Relaxed point defects in VCoB3 (Cmcm)

Each is one defect in a periodic cell, named by the atoms that it adds and removes. Nearby atoms may have rearranged, and its site needn't be the most stable one. Unless it was free, the lattice is the bulk crystal's, which may come from another functional.

One interstitial H atom (B12Co4HV4), relaxed in r2SCAN with the lattice free:
21
Lattice="3.0035 -0.0016 2.9771 0 0 5.9543 1.5065 -8.7447 11.9086" pbc="T T T"
V 1.532 -1.256 3.683
B 3.032 -0.399 5.174
V 1.532 -1.256 6.664
Co 1.508 -3.523 8.151
B 3.037 -2.14 8.151
B 3.033 -0.408 8.151
B 1.539 -6.543 9.647
B 3.034 -3.074 9.648
Co 3.05 -5.136 9.684
B 1.562 -5.593 11.128
Co 1.545 -3.534 11.128
B 3.023 -2.126 11.128
B 1.536 -8.278 12.615
B 1.539 -6.543 12.608
Co 3.05 -5.136 12.572
B 3.034 -3.074 12.608
V 3.038 -7.424 14.105
B 1.497 -5.628 14.105
H 2.63 -4.709 14.105
B 1.536 -8.278 15.595
V 3.034 -7.436 17.082
